Relaxed structures from a DFT study of the reaction Si-O + HCl → Si-Cl + H-O of one molecule with one Si-O bond in porous organosilicate glass (SiCOH) with two methyl groups to three Si (modelled as Si27C18O45H54)

They can include metastable forms, forms that only their symmetry keeps from distorting, and reference structures, such as a clean host or a free molecule. Many lattices were held, and may come from another functional. Learned potentials proposed many of the starting structures, and made any amorphous part.

A cell of the film with the gas or its products, at a minimum along the reaction's path (18 C, 1 Cl, 55 H, 45 O and 27 Si atoms), relaxed in r2SCAN+rVV10:
146
Lattice="13.2797 -0.2623 0.3669 -0.2554 13.3476 0.0317 0.3638 0.0324 12.6453" pbc="T T T"
Si 6.691 3.322 0.237
O 10.16 1.582 0.37
O 3.38 0.515 0.503
O 8.282 3.423 0.49
O 4.222 6.538 0.565
Si 3.734 8.071 0.686
O 5.039 9.031 0.654
O 6.731 11.015 0.705
Si 12.028 4.663 0.966
Si 12.109 12.351 0.99
O 11.688 8.347 1.139
Si 7.489 12.385 1.051
Si 9.558 2.785 1.253
O 6.67 0.129 1.548
H 1.344 2.523 1.481
O 5.986 2.668 1.544
O 10.682 3.906 1.474
H 12.54 1.325 1.68
H 0.666 5.958 1.72
O 12.024 10.907 1.709
H 2.902 3.288 1.799
O 0.567 9.373 2.04
Si 3.069 0.876 2.056
C 2.221 2.498 2.134
O 2.924 8.232 2.062
C 12.385 0.367 2.185
Si 12.274 9.402 2.212
O 8.584 12.113 2.208
Si 5.999 1.311 2.414
C 13.021 5.205 2.414
H 11.421 0.417 2.702
O 9.109 2.207 2.691
H 0.018 4.62 2.683
O 1.979 13.028 2.793
H 13.177 0.219 2.923
O 4.503 0.939 2.852
H 12.45 5.919 3.018
Si 1.872 9.083 2.96
H 1.907 2.733 3.156
O 2.575 10.501 3.343
O 11.501 9.174 3.615
O 6.833 1.536 3.801
Si 8.587 12 3.838
H 6.152 11.78 4.04
Si 2.091 11.916 3.98
Si 8.46 1.659 4.067
H 6.934 10.202 4.079
H 1.027 7.151 4.218
O 9.877 11.147 4.278
O 9.021 0.17 4.391
C 7.019 11.236 4.429
C 1.435 8.133 4.473
O 0.584 11.715 4.549
H 11.719 0.005 4.828
Si 10.688 9.856 4.844
H 8.871 8.207 4.859
H 4.279 12.441 4.961
H 5.671 2.157 5.124
H 2.316 7.981 5.105
H 0.683 8.674 5.058
H 8.346 3.783 5.26
C 3.245 12.436 5.314
C 8.767 2.795 5.468
H 6.951 11.237 5.522
H 3.276 0.098 5.638
H 9.84 2.909 5.645
C 9.569 8.61 5.599
C 12.139 -0.072 5.831
H 12.822 0.772 5.982
H 10.149 7.774 6.003
O 11.728 10.407 5.967
Cl 4.933 2.689 6.054
Si 12.755 11.666 6.082
H 3.172 11.749 6.163
H 8.307 2.417 6.386
H 8.99 9.043 6.42
H 11.32 0.024 6.548
O 0.211 11.858 7.168
H 1.904 1.321 7.329
H 11.789 2.877 7.837
H 10.303 1.919 7.88
H 2.966 3.909 8.027
H 2.997 0.168 8.114
C 2.036 0.682 8.21
H 6.291 0.707 8.289
H 4.464 4.74 8.445
Si 0.379 12.853 8.445
H 7.066 2.277 8.536
C 11.035 2.443 8.501
H 0.393 4.712 8.626
C 3.45 4.523 8.795
O 12.513 0.055 8.937
H 2.905 5.468 8.858
H 1.19 8.965 8.896
C 6.835 1.32 9.014
H 10.512 3.259 9.01
H 2.097 1.324 9.094
H 2.421 7.714 9.138
H 2.877 9.424 9.133
H 7.78 0.823 9.262
C 2.102 8.714 9.446
Si 11.765 1.264 9.71
H 6.255 5.964 9.847
O 0.602 11.925 9.76
C 13.368 4.686 10.018
H 12.303 4.937 10.008
H 0.629 5.845 9.973
H 4.978 7.166 10.116
H 11.549 7.64 10.112
H 5.345 9.8 10.243
O 4.446 2.333 10.272
H 6.39 11.232 10.34
Si 3.479 3.629 10.409
Si 5.86 1.58 10.546
O 10.544 0.629 10.585
C 5.791 6.614 10.597
H 7.064 9.625 10.642
O 12.84 1.969 10.71
O 1.985 3.135 10.817
Si 0.408 3.541 10.804
C 6.181 10.254 10.786
H 6.546 7.335 10.92
H 11.635 9.247 10.854
C 11.366 8.2 11.034
O 2.809 12.459 11.068
O 5.495 0.139 11.217
Si 1.309 11.861 11.208
H 10.294 8.163 11.25
Si 1.816 8.819 11.262
O 6.764 2.451 11.581
O 4.049 4.572 11.605
O 0.658 7.784 11.739
O 1.338 10.317 11.676
Si 5.202 5.631 12.041
O 3.19 8.464 12.039
Si 10.351 0.265 12.144
Si 4.012 12.841 12.082
O 0.522 12.709 12.327
Si 12.335 7.517 12.438
O 8.606 13.004 12.389
Si 5.792 10.461 12.575
O 11.189 12.526 12.638
O 13.246 3.664 12.685
O 6.467 4.833 12.678
O 11.925 5.968 12.71
O 4.546 11.491 12.792

A cell of the film with the gas or its products, at a minimum along the reaction's path (18 C, 1 Cl, 55 H, 45 O and 27 Si atoms), relaxed in r2SCAN+rVV10:
146
Lattice="13.2797 -0.2623 0.3669 -0.2554 13.3476 0.0317 0.3638 0.0324 12.6453" pbc="T T T"
Si 6.543 3.287 0.317
O 3.227 0.434 0.435
O 10.014 1.53 0.527
O 8.151 3.395 0.454
O 4.106 6.484 0.573
Si 3.611 8.011 0.727
O 4.907 8.984 0.763
Si 11.898 4.686 0.857
O 6.55 11.022 1.024
Si 11.983 12.282 1.034
H 1.013 2.358 1.072
O 11.544 8.295 1.106
Si 9.419 2.829 1.273
Si 7.209 12.468 1.295
O 10.564 3.942 1.411
H 0.538 6.06 1.521
O 6.27 0.169 1.559
H 2.448 3.242 1.582
O 5.932 2.771 1.726
O 11.986 10.83 1.728
H 12.303 1.251 1.759
C 1.786 2.407 1.84
Si 2.786 0.872 1.931
O 2.757 8.111 2.083
O 0.367 9.189 2.148
C 12.257 0.274 2.247
Si 12.112 9.31 2.226
C 12.935 5.266 2.261
Si 5.711 1.364 2.497
H 0.004 4.692 2.506
O 8.209 12.408 2.553
O 1.787 12.991 2.727
H 11.32 0.22 2.809
O 4.141 1.171 2.78
O 8.943 2.419 2.769
H 1.314 2.636 2.802
H 13.092 0.171 2.94
H 12.372 5.955 2.901
Si 1.744 9.007 2.982
O 2.447 10.462 3.189
O 11.23 9.146 3.572
O 6.473 1.26 3.918
H 11.912 2.413 3.869
Si 2.04 11.871 3.888
Si 8.623 12.361 4.123
O 9.869 11.328 4.225
Si 9.502 2.083 4.251
H 11.089 3.906 4.364
H 1.018 7.151 4.399
O 9.438 0.494 4.516
H 6.623 2.035 4.476
C 11.157 2.828 4.542
C 1.422 8.153 4.578
O 0.626 11.628 4.645
H 4.323 12.402 4.604
Si 10.53 9.955 4.798
H 11.916 0.078 4.859
H 8.515 8.552 4.91
H 6.818 10.892 4.905
C 3.342 12.379 5.083
H 2.338 8.048 5.167
H 0.692 8.711 5.174
C 7.265 11.833 5.241
H 6.484 12.595 5.286
H 3.408 0.03 5.457
H 11.479 2.665 5.572
Cl 8.261 3.032 5.631
C 9.306 8.848 5.606
C 12.274 -0.075 5.874
O 11.656 10.396 5.889
H 3.383 11.669 5.917
H 9.803 7.936 5.953
H 13.038 0.684 6.081
Si 12.733 11.592 6.106
H 7.648 11.68 6.256
H 8.842 9.326 6.473
H 11.439 0.092 6.558
O 0.051 11.706 7.247
H 1.625 1.224 7.411
H 10.07 1.706 7.933
H 11.546 2.684 7.9
H 2.925 3.795 7.991
H 2.749 0.036 8.095
C 1.804 0.561 8.265
H 6.239 0.848 8.303
H 0.23 4.565 8.505
H 4.368 4.696 8.461
Si 0.169 12.707 8.522
C 10.792 2.241 8.558
H 7.042 2.371 8.717
C 3.347 4.445 8.764
H 2.765 5.37 8.779
H 1.109 9.019 8.932
O 12.278 -0.137 9.058
C 6.758 1.387 9.102
H 10.253 3.058 9.051
H 1.927 1.178 9.16
H 2.34 7.762 9.161
H 2.793 9.471 9.214
H 7.68 0.845 9.34
C 2.012 8.753 9.49
Si 11.552 1.112 9.797
H 0.452 5.74 9.817
H 6.095 5.941 9.828
O 0.429 11.764 9.816
C 13.197 4.568 9.887
H 12.13 4.813 9.863
H 11.479 7.729 10.041
H 4.82 7.141 10.117
O 4.307 2.289 10.307
Si 3.334 3.582 10.398
H 5.597 9.775 10.366
Si 5.713 1.527 10.606
C 5.636 6.582 10.588
H 6.634 11.193 10.613
O 10.351 0.545 10.75
O 12.677 1.872 10.703
Si 0.244 3.469 10.726
O 1.828 3.085 10.762
H 11.625 9.312 10.823
H 6.394 7.3 10.912
C 11.307 8.274 10.974
H 7.244 9.577 10.995
C 6.355 10.215 11.021
O 5.331 0.035 11.135
O 2.656 12.339 11.061
H 10.23 8.281 11.171
Si 1.708 8.786 11.307
Si 1.154 11.772 11.254
O 3.876 4.55 11.589
O 0.549 7.727 11.73
O 6.539 2.309 11.764
O 1.191 10.251 11.796
Si 5.053 5.587 12.026
Si 3.88 12.741 12.045
O 3.085 8.424 12.073
Si 10.155 0.204 12.318
O 0.354 12.685 12.316
Si 12.215 7.512 12.379
O 13.086 3.657 12.589
O 6.32 4.777 12.637
O 11.761 5.964 12.581
O 8.406 12.984 12.628
Si 5.731 10.422 12.741
O 4.435 11.413 12.773
O 10.99 12.446 12.785

A cell of the film after the reaction (18 C, 1 Cl, 55 H, 45 O and 27 Si atoms), relaxed in r2SCAN+rVV10:
146
Lattice="13.2797 -0.2623 0.3669 -0.2554 13.3476 0.0317 0.3638 0.0324 12.6453" pbc="T T T"
Si 6.547 3.292 0.32
O 3.223 0.446 0.436
O 8.156 3.397 0.447
O 10.007 1.521 0.544
O 4.106 6.484 0.57
Si 3.599 8.007 0.726
O 4.886 8.989 0.776
Si 11.903 4.693 0.853
O 6.53 11.024 1.035
H 1.01 2.375 1.074
O 11.519 8.323 1.062
Si 11.987 12.283 1.053
Si 9.421 2.833 1.274
Si 7.198 12.466 1.304
O 10.572 3.94 1.401
H 0.532 6.081 1.524
O 6.268 0.179 1.564
H 2.447 3.258 1.581
O 5.943 2.783 1.734
H 12.305 1.256 1.763
C 1.785 2.424 1.841
O 12.011 10.836 1.757
Si 2.785 0.889 1.932
O 2.735 8.095 2.078
O 0.329 9.13 2.155
Si 12.09 9.298 2.214
C 12.26 0.282 2.258
C 12.93 5.282 2.26
Si 5.713 1.375 2.501
H 0 4.712 2.51
O 8.192 12.398 2.566
O 1.787 13.01 2.733
H 11.323 0.231 2.818
O 4.141 1.19 2.778
O 8.941 2.442 2.774
H 1.316 2.653 2.803
H 12.359 5.969 2.894
H 13.095 0.185 2.952
Si 1.721 8.994 2.972
O 2.397 10.464 3.136
O 11.183 9.127 3.543
O 6.47 1.269 3.925
H 11.917 2.415 3.873
Si 2.05 11.87 3.872
Si 8.625 12.366 4.13
O 9.873 11.336 4.227
Si 9.506 2.093 4.251
H 11.103 3.911 4.37
H 1.067 7.156 4.449
O 9.444 0.502 4.503
H 6.626 2.043 4.481
C 11.163 2.832 4.545
H 4.378 12.305 4.491
C 1.444 8.174 4.595
O 0.662 11.657 4.681
Si 10.523 9.949 4.782
H 11.914 0.065 4.864
H 8.49 8.582 4.904
H 6.834 10.908 4.973
C 3.419 12.32 5.015
H 2.372 8.111 5.171
H 0.708 8.727 5.187
C 7.281 11.86 5.276
H 6.498 12.62 5.309
H 3.547 -0.025 5.403
H 11.484 2.664 5.576
Cl 8.267 3.029 5.641
C 9.284 8.866 5.601
O 11.683 10.366 5.846
H 3.47 11.601 5.84
C 12.244 -0.101 5.886
H 9.761 7.946 5.953
H 12.984 0.67 6.133
Si 12.733 11.577 6.108
H 7.68 11.736 6.289
H 11.385 0.035 6.547
H 8.826 9.358 6.464
O 0.015 11.68 7.263
H 1.633 1.182 7.384
H 11.533 2.692 7.927
H 10.062 1.707 7.958
H 2.924 3.805 7.987
H 2.742 -0.011 8.084
C 1.804 0.529 8.248
H 6.27 0.84 8.315
H 0.237 4.552 8.501
H 4.367 4.706 8.458
Si 0.155 12.694 8.525
C 10.783 2.243 8.584
H 7.062 2.368 8.732
C 3.347 4.452 8.763
H 2.764 5.377 8.783
H 1.107 9.067 8.933
O 12.275 -0.133 9.063
H 1.937 1.157 9.134
C 6.777 1.384 9.118
H 10.241 3.053 9.082
H 2.323 7.792 9.139
H 2.796 9.496 9.217
H 7.698 0.847 9.371
C 2.009 8.783 9.485
Si 11.551 1.11 9.814
H 0.443 5.734 9.809
H 6.09 5.943 9.822
O 0.416 11.763 9.828
C 13.197 4.556 9.88
H 12.129 4.791 9.85
H 11.492 7.692 10.008
H 4.816 7.142 10.116
O 4.316 2.294 10.296
Si 3.338 3.583 10.393
H 5.581 9.768 10.378
Si 5.717 1.527 10.61
C 5.632 6.584 10.583
H 6.618 11.187 10.62
O 12.678 1.867 10.719
Si 0.25 3.466 10.728
O 10.358 0.532 10.769
O 1.833 3.08 10.756
H 11.62 9.288 10.768
H 6.392 7.302 10.906
C 11.306 8.25 10.931
H 7.227 9.573 11.011
C 6.339 10.212 11.032
O 5.325 0.037 11.137
H 10.227 8.253 11.116
O 2.647 12.349 11.064
Si 1.705 8.794 11.302
Si 1.147 11.776 11.263
O 3.878 4.549 11.587
O 0.542 7.735 11.715
O 6.534 2.306 11.776
O 1.194 10.257 11.807
Si 5.055 5.588 12.023
Si 3.872 12.749 12.048
O 3.079 8.418 12.067
Si 10.154 0.193 12.337
O 0.349 12.691 12.325
Si 12.206 7.515 12.353
O 13.101 3.667 12.589
O 6.324 4.781 12.632
O 11.76 5.967 12.574
O 8.403 12.973 12.638
Si 5.713 10.425 12.75
O 4.42 11.42 12.779
O 10.985 12.435 12.815

A cell of the film after the gas was taken out (18 C, 54 H, 45 O and 27 Si atoms), relaxed in r2SCAN+rVV10:
144
Lattice="13.2797 -0.2623 0.3669 -0.2554 13.3476 0.0317 0.3638 0.0324 12.6453" pbc="T T T"
Si 6.686 3.308 0.264
O 10.162 1.582 0.383
O 3.39 0.498 0.505
O 8.276 3.41 0.519
O 4.223 6.53 0.576
O 5.043 9.02 0.639
Si 3.735 8.065 0.684
O 6.727 11.013 0.7
Si 12.027 4.671 0.952
Si 12.106 12.349 0.995
O 11.691 8.345 1.134
Si 7.467 12.392 1.055
Si 9.564 2.784 1.271
H 1.37 2.522 1.411
O 6.63 0.126 1.527
O 10.684 3.915 1.466
O 5.973 2.667 1.569
H 12.548 1.322 1.685
H 0.668 5.974 1.693
O 12.029 10.903 1.712
H 2.918 3.286 1.776
O 0.57 9.366 2.034
Si 3.073 0.876 2.051
C 2.223 2.5 2.094
O 2.933 8.237 2.063
C 12.388 0.364 2.19
Si 12.277 9.397 2.21
O 8.557 12.131 2.22
Si 5.997 1.304 2.439
C 13.028 5.218 2.394
H 11.424 0.42 2.706
O 9.148 2.214 2.718
H 0.031 4.634 2.659
O 1.967 13.039 2.793
H 13.179 0.213 2.928
O 4.493 0.939 2.867
H 12.459 5.93 3.002
Si 1.877 9.088 2.956
H 1.87 2.745 3.101
O 2.572 10.512 3.334
O 11.508 9.163 3.614
O 6.864 1.496 3.79
Si 8.593 12.008 3.849
Si 2.084 11.923 3.975
Si 8.467 1.649 4.078
H 6.926 10.222 4.108
H 6.164 11.811 4.098
H 1.03 7.162 4.221
O 9.883 11.138 4.259
O 9.06 0.169 4.408
C 1.444 8.143 4.473
C 7.031 11.252 4.464
O 0.578 11.717 4.548
H 11.71 0.007 4.834
H 8.867 8.207 4.844
Si 10.689 9.849 4.836
H 4.271 12.447 4.968
H 2.326 7.988 5.101
H 0.696 8.687 5.06
H 8.346 3.774 5.275
C 3.235 12.438 5.314
C 8.766 2.785 5.482
H 3.258 0.098 5.64
C 9.563 8.607 5.588
H 6.985 11.245 5.558
H 9.838 2.903 5.665
C 12.132 -0.077 5.836
H 12.814 0.767 5.993
H 10.137 7.769 5.994
O 11.725 10.399 5.966
Si 12.747 11.662 6.081
H 3.156 11.749 6.162
H 8.304 2.402 6.397
H 8.98 9.042 6.406
H 11.312 0.016 6.553
O 0.203 11.854 7.169
H 1.883 1.321 7.348
H 11.772 2.86 7.83
H 10.285 1.907 7.89
H 3.045 3.869 8.008
H 2.978 0.154 8.116
C 2.022 0.674 8.222
H 6.264 0.774 8.271
C 11.023 2.432 8.503
H 4.499 4.756 8.47
Si 0.365 12.844 8.45
H 7.078 2.319 8.578
H 0.391 4.707 8.609
C 3.48 4.508 8.783
H 2.904 5.438 8.814
O 12.5 0.044 8.946
H 1.206 8.986 8.885
C 6.823 1.348 9.016
H 10.506 3.253 9.01
H 2.09 1.306 9.112
H 2.426 7.722 9.131
H 2.896 9.428 9.139
H 7.759 0.822 9.234
C 2.113 8.724 9.441
Si 11.757 1.26 9.715
O 0.593 11.913 9.762
H 6.274 5.963 9.865
C 13.363 4.686 9.999
H 12.297 4.934 9.983
H 0.621 5.848 9.951
H 5.01 7.179 10.132
H 11.513 7.652 10.11
H 5.36 9.796 10.229
O 4.444 2.332 10.292
H 6.403 11.229 10.335
Si 3.482 3.632 10.409
O 10.539 0.632 10.599
Si 5.859 1.577 10.563
C 5.813 6.614 10.615
H 7.078 9.622 10.632
O 12.841 1.969 10.702
O 1.983 3.147 10.803
Si 0.404 3.546 10.791
H 11.624 9.259 10.85
C 6.193 10.249 10.776
H 6.577 7.325 10.946
C 11.348 8.214 11.034
O 2.801 12.464 11.062
O 5.492 0.125 11.203
Si 1.305 11.858 11.209
H 10.278 8.188 11.264
Si 1.817 8.818 11.258
O 6.764 2.432 11.606
O 4.045 4.585 11.599
O 0.649 7.788 11.718
O 1.345 10.315 11.68
O 3.184 8.446 12.04
Si 5.208 5.628 12.05
Si 4.011 12.83 12.075
Si 10.345 0.265 12.158
O 0.516 12.707 12.327
Si 12.328 7.522 12.427
O 8.598 13.008 12.398
Si 5.796 10.452 12.563
O 11.183 12.524 12.649
O 13.245 3.672 12.672
O 6.464 4.819 12.685
O 11.919 5.972 12.692
O 4.538 11.47 12.77

A cell of the film with the gas or its products, at a minimum along the reaction's path (18 C, 1 Cl, 55 H, 45 O and 27 Si atoms), relaxed in r2SCAN+rVV10:
146
Lattice="12.8993 0.5674 -0.1927 0.5635 13.8189 0.6323 -0.2116 0.6282 13.1266" pbc="T T T"
H 8.269 2.684 0.009
Si 7.548 0.361 0.193
H 3.594 0.303 0.438
O 0.869 2.907 0.391
O 10.164 6.64 0.583
C 7.611 2.127 0.684
H 6.624 2.599 0.679
O 1.1 12.267 0.656
O 7.107 10.808 1.016
O 9.548 13.454 1.063
O 1.949 6.088 1.189
O 0.794 0.571 1.588
H 8.025 2.218 1.694
O 10.924 11.294 1.653
O 6.987 13.382 1.723
Si 0.533 2.145 1.768
H 4.322 11.766 1.808
O 11.885 3.013 1.983
O 12.411 6.609 1.969
O 11.997 13.664 2.037
Si 10.787 6.56 2.085
Si 10.62 12.832 2.1
Si 0.715 12.899 2.107
Si 6.728 11.828 2.212
H 5.368 0.769 2.296
H 0.965 8.779 2.33
Si 1.065 6.36 2.527
O 10.389 5.101 2.716
C 4.969 11.611 2.678
Cl 4.411 1.457 2.831
H 10.473 8.888 2.802
O 1.481 2.723 2.953
H 4.8 10.594 3.047
H 9.027 7.919 3.116
C 10.122 7.908 3.139
C 1.269 8.084 3.119
Si 11.221 3.822 3.232
H 2.344 11.43 3.207
H 2.309 8.295 3.386
C 1.336 11.786 3.429
H 0.687 10.909 3.518
O 7.727 11.54 3.464
H 4.671 12.315 3.46
O 10.023 12.86 3.6
H 7.34 2.994 3.742
O 1.556 5.299 3.663
O 10.236 2.838 4.041
H 0.648 8.276 4
Si 1.162 3.806 4.13
O 12.449 4.294 4.207
H 10.435 7.771 4.179
H 1.356 12.29 4.398
Si 8.692 12.408 4.45
H 12.739 1.165 4.537
C 7.012 2.775 4.761
H 5.925 2.877 4.8
O 7.858 13.746 4.88
H 12.062 13.748 4.868
H 2.399 0.379 5.196
Si 7.55 1.114 5.341
Si 10.521 1.866 5.332
H 7.451 3.538 5.414
O 1.98 3.438 5.456
H 9.715 10.495 5.586
C 12.426 14.481 5.593
O 9.148 1.082 5.663
H 3.929 0.939 5.879
C 9.207 11.412 5.9
C 2.87 0.778 6.101
H 8.343 11.135 6.513
H 9.893 11.989 6.527
H 12.757 13.955 6.493
O 10.86 2.822 6.595
O 6.782 0.732 6.723
Si 2.059 2.33 6.656
H 12.328 5.516 6.743
O 0.547 2.01 7.153
H 3.364 13.837 7.52
Si 12.089 3.231 7.569
C 12.211 5.059 7.731
O 2.868 3.04 7.872
H 8.113 3.339 7.968
Si 6.683 1.348 8.225
H 11.308 5.475 8.19
O 5.293 2.169 8.354
H 11.676 12.355 8.421
H 0.166 4.776 8.545
H 9.053 1.975 8.573
C 8.081 2.472 8.636
O 11.775 2.505 8.994
Si 3.89 2.596 9.049
H 10.087 12.253 9.207
C 11.104 12.643 9.309
H 11.051 13.737 9.332
H 4.49 4.888 9.638
H 7.953 2.842 9.66
O 3.267 1.291 9.806
O 7.22 13.895 9.874
C 4.146 4.012 10.197
H 9.463 5.865 10.229
Si 12.048 2.657 10.579
H 3.217 4.283 10.709
O 12.186 10.388 10.724
Si 11.907 12.001 10.825
O -0.051 3.5 10.988
H 4.901 3.781 10.955
H 8.411 7.075 10.979
H 3.578 7.355 11.08
H 9.791 3.387 11.211
C 9.099 6.252 11.186
H 7.183 9.098 11.202
O 0.134 0.917 11.285
O 0.429 12.17 11.284
H 9.966 1.629 11.353
Si 6.928 13.486 11.398
C 10.47 2.588 11.523
O 11.27 8.049 11.525
H 8.531 5.459 11.682
O 7.64 12.07 11.687
O 5.345 13.331 11.686
Si 3.986 14.224 11.796
Si 12.254 9.275 11.901
O 2.768 13.149 11.907
O 1.185 5.597 11.972
H 5.697 9.63 11.992
O 10.955 12.23 12.146
Si 10.491 6.81 12.245
C 3.522 7.21 12.162
C 6.753 9.404 12.16
Si 1.189 13.235 12.224
Si 0.112 4.437 12.293
O 0.864 8.198 12.307
H 4.16 6.361 12.426
O 7.525 14.647 12.378
O 11.567 5.612 12.487
C 3.441 1.502 12.635
H 2.584 2.185 12.618
H 10.639 2.684 12.602
H 3.927 8.102 12.648
H 4.349 2.111 12.682
Si 1.799 6.922 12.706
Si 7.622 10.883 12.802
H 6.825 8.561 12.854
O 9.168 10.522 13.148
O 11.733 9.988 13.282
Si 10.626 11.18 13.345

A cell of the film with the gas or its products, at a minimum along the reaction's path (18 C, 1 Cl, 55 H, 45 O and 27 Si atoms), relaxed in r2SCAN+rVV10:
146
Lattice="12.8993 0.5674 -0.1927 0.5635 13.8189 0.6323 -0.2116 0.6282 13.1266" pbc="T T T"
H 8.126 2.734 0.038
Si 7.535 0.364 0.141
O 0.873 2.898 0.388
H 3.726 0.341 0.498
O 10.198 6.657 0.614
C 7.526 2.109 0.707
O 1.068 12.271 0.673
H 6.515 2.52 0.767
O 7.105 10.675 1.038
O 9.573 13.521 1.004
O 1.972 6.036 1.214
O 0.79 0.568 1.609
O 10.903 11.333 1.625
O 7.002 13.284 1.572
H 7.972 2.172 1.706
H 4.308 11.675 1.679
Si 0.519 2.142 1.759
O 11.889 3.035 1.992
O 12.439 6.623 2.014
Si 10.814 6.584 2.118
Si 0.696 12.897 2.126
Si 10.592 12.871 2.072
O 11.984 13.686 2.068
Si 6.703 11.788 2.152
H 1.044 8.762 2.349
Si 1.102 6.344 2.553
C 4.93 11.6 2.578
O 10.415 5.127 2.757
H 10.501 8.915 2.817
O 1.501 2.71 2.942
Cl 4.372 1.421 3.009
H 3.191 1.963 2.977
H 4.752 10.62 3.032
H 9.054 7.951 3.137
C 1.35 8.064 3.136
C 10.148 7.938 3.162
H 2.334 11.439 3.223
Si 11.227 3.83 3.252
H 4.616 12.374 3.284
H 2.398 8.258 3.382
C 1.32 11.782 3.442
H 0.678 10.898 3.519
O 7.658 11.556 3.452
O 9.953 12.893 3.553
H 7.322 3.017 3.735
O 1.581 5.273 3.691
O 10.238 2.845 4.049
H 0.749 8.272 4.027
Si 1.18 3.782 4.15
O 12.473 4.265 4.225
H 10.46 7.808 4.203
H 1.328 12.277 4.417
Si 8.63 12.434 4.415
H 12.716 1.15 4.553
C 7.006 2.807 4.76
H 5.923 2.937 4.817
H 12.033 13.742 4.874
O 7.811 13.776 4.862
Si 7.516 1.133 5.327
Si 10.497 1.862 5.339
O 2.017 3.365 5.445
H 7.476 3.559 5.405
H 9.686 10.532 5.54
C 12.397 14.471 5.603
O 9.117 1.088 5.65
C 9.171 11.443 5.862
H 3.903 0.836 5.99
H 2.928 14.093 5.96
C 2.839 0.71 6.213
H 8.316 11.155 6.481
H 9.857 12.026 6.484
H 12.721 13.941 6.504
O 10.835 2.812 6.607
O 6.745 0.749 6.707
Si 2.053 2.299 6.691
H 12.292 5.521 6.753
O 0.523 2.028 7.153
Si 12.063 3.234 7.578
C 12.169 5.064 7.739
H 3.31 13.812 7.668
O 2.85 3.038 7.895
H 8.121 3.303 7.979
Si 6.659 1.33 8.223
H 11.259 5.474 8.189
O 5.273 2.156 8.377
H 11.747 12.289 8.402
H 9.032 1.922 8.593
C 8.068 2.437 8.647
H 0.117 4.787 8.561
O 11.767 2.507 9.005
Si 3.883 2.614 9.075
H 10.149 12.231 9.174
C 11.171 12.609 9.276
H 11.134 13.704 9.271
H 4.507 4.916 9.601
H 7.936 2.804 9.671
O 7.191 13.854 9.845
O 3.247 1.339 9.869
C 4.162 4.056 10.183
H 9.484 5.873 10.266
Si 12.033 2.672 10.59
H 3.241 4.345 10.7
O 12.254 10.387 10.743
O 12.845 4.08 10.796
Si 11.953 11.999 10.816
H 4.925 3.835 10.938
H 8.447 7.11 10.993
H 3.607 7.37 11.119
H 7.252 9.138 11.103
H 9.783 3.434 11.2
C 9.121 6.279 11.216
O 0.11 0.932 11.315
O 0.462 12.189 11.286
H 9.934 1.675 11.354
Si 6.927 13.507 11.393
C 10.449 2.628 11.524
O 11.302 8.065 11.552
O 6.991 0.888 11.672
H 8.538 5.502 11.72
O 7.633 12.102 11.737
O 5.347 13.369 11.707
Si 12.29 9.287 11.933
H 5.743 9.615 11.887
Si 3.996 14.267 11.853
O 1.209 5.595 11.978
O 2.774 13.197 11.977
C 6.8 9.397 12.065
O 10.975 12.234 12.116
C 3.549 7.207 12.199
Si 0.124 4.444 12.293
Si 10.516 6.831 12.272
Si 1.187 13.257 12.251
O 0.891 8.193 12.368
O 11.591 5.63 12.51
H 4.189 6.356 12.451
H 10.607 2.728 12.604
C 3.485 1.541 12.694
H 2.599 2.185 12.719
H 4.368 2.188 12.688
Si 1.825 6.909 12.734
H 3.95 8.094 12.699
H 6.869 8.528 12.726
Si 7.631 10.861 12.791
O 9.189 10.519 13.113
O 11.756 10.018 13.298
Si 10.633 11.2 13.326
